Relaxed point defects in Ti4GaN2 (Cmcm)

Each is one defect in a periodic cell, named by the atoms that it adds and removes. Nearby atoms may have rearranged, and its site needn't be the most stable one. Unless it was free, the lattice is the bulk crystal's, which may come from another functional.

Cu in place of one Ti atom (CuGa10N20Ti39), relaxed in r2SCAN:
70
Lattice="-7.7852 -5.168 0 7.7852 -5.168 0 0 0 10.7417" pbc="T T T"
Ti 0.003 -10.323 0.002
Ti -4.667 -5.168 0.019
Ti 4.673 -5.168 0.019
N 0.004 -6.556 0.513
N -3.103 -6.549 0.666
N 3.11 -6.549 0.666
N -1.564 -1.384 0.658
N 1.571 -1.384 0.658
Ti -1.511 -7.78 1.121
Ti 1.518 -7.78 1.121
Ti -3.102 -2.692 1.136
Ti 3.109 -2.692 1.136
Ti 0.004 -2.639 1.096
Ga 0.004 -9.219 2.687
Ti -6.242 -6.063 2.687
Cu 0.004 -6.142 2.687
Ti 6.249 -6.063 2.687
Ti -3.129 -6.04 2.687
Ti 3.136 -6.04 2.687
Ga -1.43 -4.127 2.687
Ga 1.437 -4.127 2.687
Ga -4.705 -4.031 2.687
Ga 4.712 -4.031 2.687
Ti -3.102 -2.692 4.237
Ti 3.109 -2.692 4.237
Ti -1.511 -7.78 4.253
Ti 1.518 -7.78 4.253
Ti 0.004 -2.639 4.277
N -3.103 -6.549 4.708
N 3.11 -6.549 4.708
N -1.564 -1.384 4.715
N 1.571 -1.384 4.715
N 0.004 -6.557 4.861
Ti 0.003 -10.323 5.372
Ti -4.667 -5.168 5.355
Ti -1.538 -5.162 5.403
Ti 1.545 -5.161 5.403
Ti 4.674 -5.168 5.355
N -1.548 -8.951 6.011
N 1.556 -8.951 6.011
N -3.114 -3.778 6.013
N 0.004 -3.758 6.018
N 3.121 -3.778 6.013
Ti -3.098 -7.669 6.463
Ti 0.004 -7.7 6.538
Ti 3.105 -7.669 6.463
Ti -1.564 -2.486 6.48
Ti 1.571 -2.486 6.48
Ga -4.635 -6.307 8.057
Ga -1.564 -6.272 8.058
Ga 1.571 -6.272 8.058
Ga 4.642 -6.307 8.058
Ti -6.203 -4.306 8.058
Ti 6.21 -4.306 8.058
Ti -3.12 -4.249 8.058
Ti 0.004 -4.241 8.058
Ti 3.128 -4.249 8.058
Ga 0.004 -1.133 8.057
Ti 0.004 -7.7 9.578
Ti -1.564 -2.486 9.635
Ti 1.571 -2.486 9.635
Ti -3.098 -7.669 9.652
Ti 3.105 -7.669 9.652
N -1.549 -8.951 10.104
N 1.556 -8.951 10.104
N -3.114 -3.778 10.102
N 0.004 -3.758 10.097
N 3.121 -3.778 10.102
Ti -1.538 -5.162 10.712
Ti 1.544 -5.162 10.712

Cu in place of one Ga atom (CuGa9N20Ti40), relaxed in r2SCAN:
70
Lattice="-7.7852 -5.168 0 7.7852 -5.168 0 0 0 10.7417" pbc="T T T"
Ti -4.674 -5.165 0.004
Ti -1.555 -5.169 0.005
Ti 1.562 -5.168 0.005
Ti 4.682 -5.165 0.004
N -3.107 -6.561 0.658
N 0.004 -6.557 0.655
N 3.114 -6.56 0.658
N -1.55 -1.374 0.652
N 1.557 -1.375 0.652
Ti -1.534 -7.855 1.126
Ti 1.541 -7.855 1.126
Ti -3.103 -2.665 1.116
Ti 0.004 -2.668 1.107
Ti 3.11 -2.665 1.116
Cu 0.005 -9.176 2.687
Ti -3.11 -6.067 2.687
Ti 0.003 -6.057 2.687
Ti 3.118 -6.067 2.687
Ti -6.271 -6.021 2.687
Ti 6.279 -6.021 2.687
Ga -4.678 -4.039 2.686
Ga -1.554 -4.04 2.686
Ga 1.561 -4.04 2.687
Ga 4.686 -4.04 2.686
Ti -1.534 -7.856 4.247
Ti 1.541 -7.855 4.247
Ti -3.103 -2.665 4.258
Ti 0.004 -2.668 4.266
Ti 3.11 -2.666 4.257
N -3.107 -6.561 4.716
N 0.003 -6.558 4.719
N 3.114 -6.561 4.715
N -1.55 -1.375 4.721
N 1.557 -1.375 4.721
Ti -4.675 -5.165 5.37
Ti -1.555 -5.169 5.368
Ti 1.562 -5.169 5.368
Ti 4.682 -5.165 5.369
Ti 0.004 -0.007 5.398
N -1.553 -8.948 6.016
N 1.56 -8.948 6.016
N -3.11 -3.782 6.016
N 0.004 -3.787 6.022
N 3.117 -3.782 6.017
Ti -3.112 -7.662 6.474
Ti 0.003 -7.662 6.478
Ti 3.119 -7.662 6.474
Ti -1.552 -2.498 6.48
Ti 1.559 -2.498 6.48
Ga -4.67 -6.293 8.057
Ga -1.559 -6.296 8.057
Ga 1.565 -6.296 8.057
Ga 4.677 -6.293 8.057
Ti -6.223 -4.263 8.058
Ti -3.115 -4.268 8.058
Ti 0.004 -4.276 8.058
Ti 3.121 -4.269 8.058
Ti 6.23 -4.263 8.058
Ga 0.004 -1.121 8.057
Ti -3.112 -7.661 9.641
Ti 0.003 -7.661 9.637
Ti 3.119 -7.661 9.641
Ti -1.552 -2.497 9.635
Ti 1.559 -2.497 9.635
N -1.553 -8.948 10.099
N 1.56 -8.947 10.099
N -3.11 -3.781 10.099
N 0.004 -3.787 10.094
N 3.117 -3.782 10.099
Ti 0.004 -0.007 10.718

Cu in place of one N atom (CuGa10N19Ti40), relaxed in r2SCAN:
70
Lattice="-7.7852 -5.168 0 7.7852 -5.168 0 0 0 10.7417" pbc="T T T"
Ti 0.004 -0.006 0.002
N -3.145 -6.541 0.638
N 3.152 -6.541 0.638
N -1.546 -1.385 0.65
N 1.554 -1.385 0.65
Cu 0.003 -6.25 0.718
Ti -1.688 -7.946 1.119
Ti 1.695 -7.946 1.119
Ti -3.105 -2.66 1.113
Ti 0.004 -2.695 1.085
Ti 3.113 -2.66 1.113
Ga 0.003 -9.165 2.675
Ti -6.242 -6.053 2.69
Ti -3.063 -6.083 2.692
Ti 3.07 -6.084 2.692
Ti 6.249 -6.054 2.69
Ga -4.622 -4.081 2.718
Ga 4.629 -4.081 2.718
Ga -1.558 -4.046 2.658
Ga 1.565 -4.045 2.658
Ti 0.004 -6.05 2.978
Ti 0.004 -2.701 4.248
Ti -1.564 -7.886 4.299
Ti 1.571 -7.886 4.299
Ti -3.111 -2.666 4.26
Ti 3.118 -2.665 4.26
N -3.112 -6.564 4.73
N 3.119 -6.564 4.73
N -1.55 -1.393 4.713
N 1.557 -1.393 4.713
N 0.004 -6.602 4.856
Ti -4.657 -5.18 5.369
Ti -1.569 -5.174 5.405
Ti 1.576 -5.173 5.405
Ti 4.664 -5.18 5.369
Ti 0.004 -0.028 5.381
N -1.55 -8.978 6.046
N 1.557 -8.978 6.046
N -3.112 -3.78 6.006
N 0.004 -3.779 6.026
N 3.119 -3.78 6.006
Ti -3.101 -7.672 6.485
Ti 0.004 -7.702 6.545
Ti 3.108 -7.672 6.485
Ti -1.554 -2.49 6.469
Ti 1.561 -2.49 6.469
Ga -4.64 -6.304 8.034
Ga 4.647 -6.304 8.034
Ti -3.131 -4.246 8.028
Ti 3.138 -4.246 8.028
Ga 0.004 -1.133 8.029
Ga -1.549 -6.254 8.058
Ga 1.556 -6.253 8.058
Ti -6.203 -4.322 8.055
Ti 6.21 -4.322 8.055
Ti 0.004 -4.241 8.057
Ti 0.003 -7.779 9.556
Ti -3.08 -7.631 9.617
Ti 3.086 -7.631 9.617
Ti -1.556 -2.448 9.611
Ti 1.564 -2.449 9.611
N -1.564 -8.978 10.085
N 1.571 -8.978 10.085
N -3.162 -3.724 10.057
N 0.003 -3.727 10.055
N 3.169 -3.724 10.058
Ti -1.792 -5.058 10.628
Ti 1.799 -5.058 10.628
Ti -4.697 -5.168 10.737
Ti 4.705 -5.169 10.738

Hf in place of one Ti atom (Ga10HfN20Ti39), relaxed in r2SCAN:
70
Lattice="-7.7852 -5.168 0 7.7852 -5.168 0 0 0 10.7417" pbc="T T T"
Ti -4.646 -5.168 0
Ti -1.558 -5.168 0
Ti 1.558 -5.168 0
Ti 4.646 -5.168 0
Hf 0 0 0
N -3.116 -6.551 0.651
N 3.116 -6.551 0.651
N 0 -6.539 0.653
N -1.583 -1.419 0.663
N 1.583 -1.419 0.663
Ti -1.557 -7.822 1.11
Ti 1.557 -7.822 1.11
Ti -3.125 -2.687 1.113
Ti 0 -2.72 1.119
Ti 3.125 -2.687 1.113
Ga 0 -9.212 2.694
Ti -6.226 -6.083 2.694
Ti -3.12 -6.064 2.69
Ti 0 -6.054 2.689
Ti 3.12 -6.064 2.69
Ti 6.226 -6.083 2.694
Ga -4.684 -4.047 2.688
Ga -1.568 -4.046 2.696
Ga 1.568 -4.046 2.696
Ga 4.684 -4.047 2.688
Ti -1.556 -7.834 4.263
Ti 1.556 -7.834 4.263
Ti -3.118 -2.674 4.265
Ti 0 -2.679 4.265
Ti 3.118 -2.674 4.265
N -3.116 -6.551 4.721
N 3.116 -6.551 4.721
N 0 -6.549 4.72
N -1.556 -1.39 4.726
N 1.556 -1.39 4.726
Ti -4.676 -5.168 5.371
Ti -1.561 -5.168 5.371
Ti 1.561 -5.168 5.371
Ti 4.676 -5.168 5.371
Ti 0 0 5.371
N -1.556 -8.946 6.015
N 1.556 -8.946 6.015
N -3.116 -3.785 6.02
N 0 -3.787 6.022
N 3.116 -3.785 6.02
Ti -3.118 -7.662 6.477
Ti 0 -7.657 6.477
Ti 3.118 -7.662 6.477
Ti -1.556 -2.502 6.479
Ti 1.556 -2.502 6.479
Ga -1.568 -6.29 8.046
Ga 1.568 -6.29 8.046
Ti -6.226 -4.253 8.047
Ti 6.226 -4.253 8.047
Ga 0 -1.124 8.048
Ga -4.684 -6.289 8.054
Ga 4.684 -6.289 8.054
Ti -3.12 -4.272 8.051
Ti 0 -4.282 8.053
Ti 3.12 -4.272 8.051
Ti -3.125 -7.649 9.628
Ti 0 -7.616 9.623
Ti 3.125 -7.649 9.628
Ti -1.557 -2.514 9.632
Ti 1.557 -2.514 9.632
N -1.583 -8.917 10.079
N 1.583 -8.917 10.079
N -3.116 -3.785 10.091
N 0 -3.797 10.089
N 3.116 -3.785 10.091

Hf in place of one Ga atom (Ga9HfN20Ti40), relaxed in r2SCAN:
70
Lattice="-7.7852 -5.168 0 7.7852 -5.168 0 0 0 10.7417" pbc="T T T"
Ti -1.551 -5.159 0.006
Ti 1.559 -5.159 0.006
N -3.117 -6.538 0.647
N 0.003 -6.521 0.624
N 3.125 -6.538 0.647
N -1.571 -1.405 0.617
N 1.578 -1.405 0.617
Ti -1.547 -7.826 1.077
Ti 1.554 -7.826 1.077
Ti -3.123 -2.68 1.113
Ti 0.004 -2.653 1.095
Ti 3.13 -2.68 1.114
Hf 0.003 -9.285 2.687
Ti -6.165 -6.123 2.687
Ti 0.004 -6.077 2.687
Ti 6.172 -6.124 2.687
Ti -3.121 -6.041 2.687
Ti 3.129 -6.042 2.687
Ga -4.738 -4.031 2.687
Ga -1.532 -4.033 2.687
Ga 1.539 -4.034 2.687
Ga 4.745 -4.031 2.687
Ti -1.547 -7.825 4.296
Ti 1.554 -7.826 4.297
Ti -3.123 -2.68 4.26
Ti 0.004 -2.653 4.279
Ti 3.13 -2.68 4.26
N -3.117 -6.538 4.726
N 0.003 -6.52 4.749
N 3.125 -6.538 4.726
N -1.571 -1.405 4.756
N 1.578 -1.405 4.756
Ti -4.674 -5.165 5.379
Ti -1.551 -5.159 5.367
Ti 1.559 -5.159 5.367
Ti 4.681 -5.165 5.379
Ti 0.004 -0.003 5.378
N -1.56 -8.934 6.046
N 1.567 -8.934 6.046
N -3.111 -3.78 6.026
N 0.004 -3.788 6.028
N 3.118 -3.78 6.026
Ti -3.123 -7.653 6.487
Ti 3.13 -7.653 6.487
Ti 0.004 -7.65 6.5
Ti -1.555 -2.515 6.498
Ti 1.562 -2.515 6.498
Ga -4.678 -6.283 8.058
Ga -1.568 -6.292 8.058
Ga 1.575 -6.292 8.058
Ga 4.686 -6.283 8.058
Ti -6.221 -4.255 8.057
Ti -3.116 -4.275 8.057
Ti 0.004 -4.294 8.057
Ti 3.123 -4.276 8.057
Ti 6.228 -4.255 8.057
Ga 0.004 -1.106 8.058
Ti -3.123 -7.654 9.629
Ti 3.13 -7.653 9.628
Ti 0.003 -7.65 9.615
Ti -1.555 -2.515 9.617
Ti 1.562 -2.515 9.617
N -1.56 -8.934 10.069
N 1.567 -8.934 10.069
N -3.111 -3.78 10.089
N 0.004 -3.788 10.087
N 3.118 -3.78 10.089
Ti -4.674 -5.165 10.736
Ti 4.681 -5.165 10.736
Ti 0.004 -0.003 10.737

Hf in place of one N atom (Ga10HfN19Ti40), relaxed in r2SCAN:
70
Lattice="-7.7852 -5.168 0 7.7852 -5.168 0 0 0 10.7417" pbc="T T T"
N -3.191 -6.552 0.613
N 3.191 -6.552 0.613
N -1.557 -1.37 0.642
N 1.557 -1.37 0.642
Hf 0 -5.635 0.899
Ti -1.611 -7.872 1.111
Ti 1.611 -7.872 1.111
Ti -3.111 -2.664 1.113
Ti 3.111 -2.664 1.113
Ti 0 -2.605 1.065
Ga 0 -9.159 2.699
Ti -6.248 -6.057 2.696
Ti -3.052 -6.078 2.681
Ti 3.052 -6.078 2.681
Ti 6.248 -6.057 2.696
Ga -4.656 -4.075 2.684
Ga -1.496 -4.074 2.689
Ga 1.496 -4.074 2.689
Ga 4.656 -4.075 2.684
Ti 0 -6.256 3.084
Ti -3.107 -2.696 4.239
Ti 3.107 -2.696 4.239
Ti -1.586 -7.924 4.339
Ti 1.586 -7.924 4.339
Ti 0 -2.686 4.278
N -3.127 -6.584 4.718
N 3.127 -6.584 4.718
N -1.562 -1.406 4.718
N 1.562 -1.406 4.718
N 0 -6.639 4.969
Ti -4.663 -5.21 5.355
Ti -1.575 -5.195 5.41
Ti 1.575 -5.195 5.41
Ti 4.663 -5.21 5.355
Ti 0 -0.045 5.4
N -3.106 -3.803 5.988
N 3.106 -3.803 5.988
N -1.555 -9.011 6.069
N 1.555 -9.011 6.069
N 0 -3.802 6.051
Ti -3.119 -7.7 6.47
Ti 3.119 -7.7 6.47
Ti -1.554 -2.514 6.471
Ti 1.554 -2.514 6.471
Ti 0 -7.744 6.586
Ga -4.653 -6.317 8.024
Ga -1.587 -6.265 8.003
Ga 1.587 -6.265 8.003
Ga 4.653 -6.317 8.024
Ti -3.16 -4.244 8.004
Ti 3.16 -4.244 8.004
Ga 0 -1.154 8.038
Ti -6.219 -4.334 8.072
Ti 0 -4.283 8.089
Ti 6.219 -4.334 8.072
Ti 0 -7.675 9.582
Ti -3.073 -7.644 9.597
Ti 3.073 -7.644 9.597
Ti -1.569 -2.467 9.607
Ti 1.569 -2.467 9.607
N -3.229 -3.699 10.042
N 3.229 -3.699 10.042
N -1.547 -8.944 10.081
N 1.547 -8.944 10.081
N 0 -3.777 10.11
Ti -1.973 -5.125 10.443
Ti 1.973 -5.125 10.443
Ti 0 -10.317 10.73
Ti -4.756 -5.169 10.738
Ti 4.756 -5.169 10.738

Ta in place of one Ti atom (Ga10N20TaTi39), relaxed in r2SCAN:
70
Lattice="-7.7852 -5.168 0 7.7852 -5.168 0 0 0 10.7417" pbc="T T T"
Ti -7.782 -5.169 0.006
Ti -1.564 -5.16 0.001
Ti 1.571 -5.16 0.001
N -3.113 -6.55 0.644
N 0.003 -6.558 0.634
N 3.121 -6.55 0.645
N -1.549 -1.384 0.65
N 1.556 -1.384 0.65
Ti -1.565 -7.843 1.109
Ti 1.573 -7.843 1.109
Ti -3.112 -2.663 1.102
Ti 0.003 -2.683 1.114
Ti 3.119 -2.663 1.102
Ga 0.004 -9.205 2.687
Ti -6.227 -6.063 2.687
Ti -3.12 -6.071 2.687
Ti 3.128 -6.07 2.687
Ti 6.234 -6.062 2.687
Ta 0.004 -6.042 2.687
Ga -4.664 -4.04 2.687
Ga -1.593 -4.018 2.687
Ga 1.6 -4.017 2.687
Ga 4.671 -4.04 2.687
Ti -1.565 -7.844 4.265
Ti 1.573 -7.843 4.265
Ti -3.111 -2.663 4.272
Ti 0.003 -2.683 4.259
Ti 3.119 -2.663 4.272
N -3.113 -6.55 4.729
N 0.003 -6.558 4.739
N 3.121 -6.55 4.729
N -1.549 -1.384 4.723
N 1.556 -1.384 4.723
Ti -7.782 -5.168 5.367
Ti -4.67 -5.165 5.375
Ti -1.564 -5.159 5.372
Ti 1.572 -5.16 5.373
Ti 4.677 -5.165 5.375
N -1.554 -8.949 6.024
N 1.561 -8.949 6.024
N -3.111 -3.782 6.025
N 0.004 -3.785 6.024
N 3.118 -3.782 6.026
Ti -3.115 -7.665 6.486
Ti 0.004 -7.664 6.475
Ti 3.122 -7.665 6.486
Ti -1.55 -2.495 6.48
Ti 1.557 -2.495 6.48
Ga -4.673 -6.291 8.058
Ga -1.552 -6.296 8.058
Ga 1.56 -6.296 8.058
Ga 4.68 -6.291 8.058
Ti -6.227 -4.267 8.058
Ti -3.108 -4.273 8.058
Ti 0.004 -4.271 8.057
Ti 3.115 -4.273 8.058
Ti 6.233 -4.267 8.058
Ga 0.003 -1.124 8.058
Ti -3.115 -7.665 9.629
Ti 0.003 -7.664 9.64
Ti 3.122 -7.665 9.629
Ti -1.55 -2.495 9.635
Ti 1.557 -2.495 9.635
N -1.554 -8.949 10.091
N 1.561 -8.95 10.092
N -3.111 -3.782 10.09
N 0.004 -3.785 10.092
N 3.118 -3.781 10.09
Ti -4.67 -5.165 10.739
Ti 4.677 -5.165 10.739

Ta in place of one Ga atom (Ga9N20TaTi40), relaxed in r2SCAN:
70
Lattice="-7.7852 -5.168 0 7.7852 -5.168 0 0 0 10.7417" pbc="T T T"
Ti 0 -10.326 0.032
Ti -1.556 -5.164 0.004
Ti 1.556 -5.164 0.004
N -3.118 -6.546 0.649
N 0 -6.523 0.622
N 3.118 -6.546 0.649
N -1.575 -1.405 0.625
N 1.575 -1.405 0.625
Ti -1.524 -7.849 1.095
Ti 1.524 -7.849 1.095
Ti -3.128 -2.681 1.114
Ti 0 -2.661 1.093
Ti 3.128 -2.681 1.114
Ta 0 -9.284 2.685
Ti -6.196 -6.095 2.685
Ti -3.114 -6.053 2.685
Ti 0 -6.071 2.685
Ti 3.114 -6.053 2.685
Ti 6.196 -6.095 2.685
Ga -4.74 -4.037 2.685
Ga -1.541 -4.036 2.685
Ga 1.541 -4.036 2.685
Ga 4.74 -4.037 2.685
Ti -1.524 -7.849 4.276
Ti 1.524 -7.849 4.276
Ti -3.128 -2.681 4.257
Ti 0 -2.661 4.278
Ti 3.128 -2.681 4.257
N -3.118 -6.546 4.721
N 0 -6.523 4.749
N 3.118 -6.546 4.721
N -1.575 -1.405 4.746
N 1.575 -1.405 4.746
Ti 0 -10.326 5.339
Ti -4.673 -5.167 5.385
Ti -1.556 -5.164 5.367
Ti 1.556 -5.164 5.367
Ti 4.673 -5.167 5.385
N -1.56 -8.936 6.038
N 1.56 -8.936 6.038
N -3.118 -3.78 6.021
N 0 -3.79 6.025
N 3.118 -3.78 6.021
Ti -3.12 -7.653 6.48
Ti 3.12 -7.653 6.48
Ti 0 -7.647 6.503
Ti -1.559 -2.517 6.493
Ti 1.559 -2.517 6.493
Ga -4.68 -6.286 8.056
Ga -1.575 -6.29 8.056
Ga 1.575 -6.29 8.056
Ga 4.68 -6.286 8.056
Ti -6.23 -4.261 8.056
Ti -3.124 -4.269 8.056
Ti 0 -4.292 8.056
Ti 3.124 -4.269 8.056
Ti 6.23 -4.261 8.056
Ga 0 -1.111 8.056
Ti -3.12 -7.653 9.632
Ti 3.12 -7.653 9.632
Ti 0 -7.647 9.609
Ti -1.559 -2.517 9.62
Ti 1.559 -2.517 9.62
N -1.56 -8.936 10.074
N 1.56 -8.936 10.074
N -3.118 -3.78 10.092
N 0 -3.79 10.087
N 3.118 -3.78 10.092
Ti -4.673 -5.167 10.727
Ti 4.673 -5.167 10.727

Ta in place of one N atom (Ga10N19TaTi40), relaxed in r2SCAN:
70
Lattice="-7.7852 -5.168 0 7.7852 -5.168 0 0 0 10.7417" pbc="T T T"
Ti -4.767 -5.16 0.009
Ti 4.793 -5.155 0.005
N -3.19 -6.555 0.649
N 3.231 -6.564 0.616
N -1.543 -1.368 0.645
N 1.55 -1.385 0.65
Ta 0.142 -5.72 0.722
Ti -1.544 -7.796 1.115
Ti 1.624 -7.846 1.12
Ti -3.101 -2.666 1.122
Ti 3.108 -2.674 1.119
Ti -0.012 -2.64 1.06
Ga -1.514 -4.085 2.649
Ga 0.006 -9.158 2.707
Ti -6.258 -6.069 2.696
Ti -3.107 -6.078 2.716
Ti 3.073 -6.06 2.682
Ti 6.259 -6.065 2.698
Ga -4.678 -4.066 2.695
Ga 1.467 -4.106 2.669
Ga 4.686 -4.06 2.669
Ti -0.068 -6.202 3.064
Ti -3.114 -2.694 4.237
Ti 3.096 -2.714 4.234
Ti -1.589 -7.915 4.342
Ti 1.573 -7.9 4.338
Ti -0.009 -2.703 4.275
N -3.141 -6.59 4.73
N 3.124 -6.576 4.717
N -1.564 -1.412 4.718
N 1.552 -1.417 4.715
N 0.001 -6.635 4.954
Ti -4.67 -5.211 5.355
Ti -1.579 -5.193 5.422
Ti 1.57 -5.192 5.409
Ti 4.664 -5.206 5.357
Ti -0.003 -0.043 5.397
N -3.11 -3.806 5.995
N 3.109 -3.799 5.993
N -1.554 -9.006 6.072
N 1.551 -9.003 6.061
N -0.003 -3.804 6.056
Ti -3.115 -7.692 6.477
Ti 3.122 -7.7 6.466
Ti -1.557 -2.515 6.476
Ti 1.55 -2.514 6.47
Ti -0.002 -7.729 6.587
Ga -4.656 -6.322 8.032
Ga -1.586 -6.253 8.026
Ga 1.607 -6.257 7.988
Ga 4.652 -6.302 8.024
Ti -3.157 -4.255 8.014
Ti 3.169 -4.224 8.009
Ga -0.001 -1.152 8.043
Ti -6.215 -4.335 8.061
Ti 0.001 -4.283 8.103
Ti 6.226 -4.322 8.076
Ti 0.03 -7.673 9.566
Ti 3.086 -7.656 9.589
Ti -3.058 -7.622 9.616
Ti -1.585 -2.457 9.604
Ti 1.571 -2.469 9.613
N -3.222 -3.7 10.042
N 3.248 -3.677 10.046
N -1.527 -8.923 10.094
N 1.557 -8.945 10.083
N -0.029 -3.764 10.103
Ti 2.054 -5.169 10.421
Ti -1.986 -5.104 10.596
Ti 0.011 -10.312 10.738

Ru in place of one Ti atom (Ga10N20RuTi39), relaxed in r2SCAN:
70
Lattice="-7.7852 -5.168 0 7.7852 -5.168 0 0 0 10.7417" pbc="T T T"
Ti -4.669 -5.167 0.01
Ti 4.669 -5.167 0.01
N 0 -6.532 0.563
N -3.117 -6.558 0.661
N 3.117 -6.558 0.661
N -1.566 -1.376 0.658
N 1.566 -1.376 0.658
Ti -1.556 -7.81 1.113
Ti 1.556 -7.81 1.113
Ti -3.087 -2.698 1.138
Ti 3.087 -2.698 1.138
Ti 0 -2.625 1.099
Ga 0 -9.194 2.685
Ru 0 -6.429 2.685
Ti -3.13 -6.053 2.685
Ti 3.13 -6.053 2.685
Ti -6.239 -6.034 2.685
Ti 6.239 -6.034 2.685
Ga -1.403 -4.163 2.685
Ga 1.403 -4.163 2.685
Ga -4.68 -4.04 2.685
Ga 4.68 -4.04 2.685
Ti -3.087 -2.698 4.233
Ti 3.087 -2.698 4.233
Ti -1.556 -7.81 4.258
Ti 1.556 -7.81 4.258
Ti 0 -2.625 4.272
N -3.117 -6.558 4.709
N 3.117 -6.558 4.709
N -1.566 -1.376 4.713
N 1.566 -1.376 4.713
N 0 -6.532 4.808
Ti 0 -10.314 5.378
Ti -4.669 -5.167 5.361
Ti 4.669 -5.167 5.361
Ti -1.546 -5.148 5.401
Ti 1.546 -5.148 5.401
N -1.556 -8.944 6.021
N 1.556 -8.944 6.021
N -3.112 -3.777 6.012
N 0 -3.76 6.01
N 3.112 -3.777 6.012
Ti -3.117 -7.666 6.472
Ti 0 -7.674 6.499
Ti 3.117 -7.666 6.472
Ti -1.56 -2.483 6.479
Ti 1.56 -2.483 6.479
Ga -4.655 -6.295 8.056
Ga -1.564 -6.276 8.056
Ga 1.564 -6.276 8.056
Ga 4.655 -6.295 8.056
Ti -6.217 -4.284 8.056
Ti -3.118 -4.252 8.056
Ti 3.118 -4.252 8.056
Ti 6.217 -4.284 8.056
Ti 0 -4.242 8.056
Ga 0 -1.12 8.056
Ti -3.117 -7.666 9.641
Ti 0 -7.674 9.614
Ti 3.117 -7.666 9.641
Ti -1.56 -2.483 9.633
Ti 1.56 -2.483 9.633
N -1.556 -8.944 10.092
N 1.556 -8.944 10.092
N -3.112 -3.777 10.101
N 0 -3.76 10.103
N 3.112 -3.777 10.101
Ti 0 -10.314 10.734
Ti -1.546 -5.148 10.712
Ti 1.546 -5.148 10.712

Ru in place of one Ga atom (Ga9N20RuTi40), relaxed in r2SCAN:
70
Lattice="-7.7852 -5.168 0 7.7852 -5.168 0 0 0 10.7417" pbc="T T T"
Ti -1.561 -5.168 0
Ti 1.561 -5.168 0
N 0 -6.539 0.638
N -1.556 -1.387 0.646
N 1.556 -1.387 0.646
N -3.115 -6.556 0.655
N 3.115 -6.556 0.655
Ti -1.505 -7.874 1.123
Ti 1.505 -7.874 1.123
Ti -3.114 -2.666 1.116
Ti 0 -2.683 1.092
Ti 3.114 -2.666 1.116
Ru 0 -9.205 2.685
Ti -3.101 -6.073 2.685
Ti 3.101 -6.073 2.685
Ti -6.307 -6.026 2.685
Ti 0 -6.044 2.685
Ti 6.307 -6.026 2.685
Ga -4.704 -4.049 2.685
Ga -1.563 -4.036 2.685
Ga 1.563 -4.036 2.685
Ga 4.704 -4.049 2.685
Ti -1.505 -7.874 4.247
Ti 1.505 -7.874 4.247
Ti -3.114 -2.666 4.255
Ti 0 -2.683 4.279
Ti 3.114 -2.666 4.255
N -3.115 -6.556 4.715
N 3.115 -6.556 4.715
N 0 -6.539 4.732
N -1.556 -1.387 4.725
N 1.556 -1.387 4.725
Ti -4.679 -5.166 5.382
Ti -1.561 -5.168 5.371
Ti 1.561 -5.168 5.371
Ti 4.679 -5.166 5.382
Ti 0 0 5.398
N -1.555 -8.939 6.02
N 1.555 -8.939 6.02
N -3.117 -3.781 6.013
N 0 -3.798 6.027
N 3.117 -3.781 6.013
Ti -3.115 -7.658 6.47
Ti 3.115 -7.658 6.47
Ti 0 -7.65 6.496
Ti -1.555 -2.512 6.486
Ti 1.555 -2.512 6.486
Ga -4.678 -6.293 8.056
Ga -1.576 -6.294 8.056
Ga 1.576 -6.294 8.056
Ga 4.678 -6.293 8.056
Ti -6.23 -4.261 8.056
Ti -3.129 -4.268 8.056
Ti 0 -4.291 8.056
Ti 3.129 -4.268 8.056
Ti 6.23 -4.261 8.056
Ga 0 -1.119 8.056
Ti -3.115 -7.658 9.642
Ti 3.115 -7.658 9.642
Ti 0 -7.65 9.617
Ti -1.555 -2.512 9.627
Ti 1.555 -2.512 9.627
N -1.555 -8.939 10.093
N 1.555 -8.939 10.093
N -3.117 -3.781 10.099
N 0 -3.798 10.085
N 3.117 -3.781 10.099
Ti -4.679 -5.166 10.731
Ti 4.679 -5.166 10.731
Ti 0 0 10.714

Ru in place of one N atom (Ga10N19RuTi40), relaxed in r2SCAN:
70
Lattice="-7.7852 -5.168 0 7.7852 -5.168 0 0 0 10.7417" pbc="T T T"
Ti 0.008 -10.306 0.008
Ti -4.728 -5.155 0.005
N -3.152 -6.529 0.633
N 3.186 -6.541 0.606
N -1.548 -1.375 0.64
N 1.559 -1.383 0.645
Ru 0.155 -5.621 1.014
Ti 0.001 -2.663 1.042
Ti -1.575 -7.81 1.107
Ti 1.592 -7.807 1.108
Ti -3.108 -2.667 1.103
Ti 3.123 -2.664 1.108
Ga -1.501 -4.086 2.644
Ga 0.001 -9.169 2.695
Ti -6.25 -6.073 2.684
Ti -3.098 -6.073 2.702
Ti 3.092 -6.075 2.679
Ti 6.256 -6.072 2.682
Ga -4.679 -4.055 2.672
Ga 1.492 -4.092 2.693
Ga 4.678 -4.063 2.666
Ti -0.059 -6.217 3.089
Ti -3.105 -2.702 4.233
Ti 3.102 -2.709 4.236
Ti -1.595 -7.922 4.342
Ti 1.576 -7.905 4.331
Ti -0.006 -2.695 4.273
N -3.135 -6.59 4.73
N 3.126 -6.586 4.719
N -1.563 -1.409 4.71
N 1.558 -1.412 4.708
N 0.001 -6.654 4.987
Ti -4.664 -5.21 5.352
Ti -1.576 -5.196 5.43
Ti 1.568 -5.196 5.409
Ti 4.662 -5.208 5.353
Ti -0.003 -0.044 5.386
N -3.108 -3.807 5.994
N -0.001 -3.796 6.032
N 3.108 -3.802 5.995
N -1.559 -9.017 6.077
N 1.556 -9.013 6.063
Ti -3.116 -7.701 6.482
Ti 3.123 -7.71 6.468
Ti -1.559 -2.508 6.468
Ti 1.556 -2.505 6.465
Ti -0.002 -7.764 6.592
Ga -4.644 -6.311 8.028
Ga -1.565 -6.267 8.028
Ga 1.579 -6.283 7.994
Ga 4.64 -6.302 8.021
Ti -3.14 -4.253 8.018
Ti 3.146 -4.234 8.018
Ga 0 -1.14 8.025
Ti -6.213 -4.326 8.08
Ti 0.005 -4.259 8.063
Ti 6.218 -4.324 8.09
Ti 0.01 -7.658 9.616
Ti 3.094 -7.659 9.599
Ti -3.072 -7.638 9.614
Ti -1.578 -2.44 9.597
Ti 1.573 -2.444 9.601
N -0.011 -3.736 10.03
N -1.539 -8.933 10.101
N 1.555 -8.938 10.095
N -3.182 -3.727 10.055
N 3.199 -3.711 10.06
Ti 1.866 -5.181 10.381
Ti -1.825 -5.138 10.505
Ti 4.745 -5.156 10.74
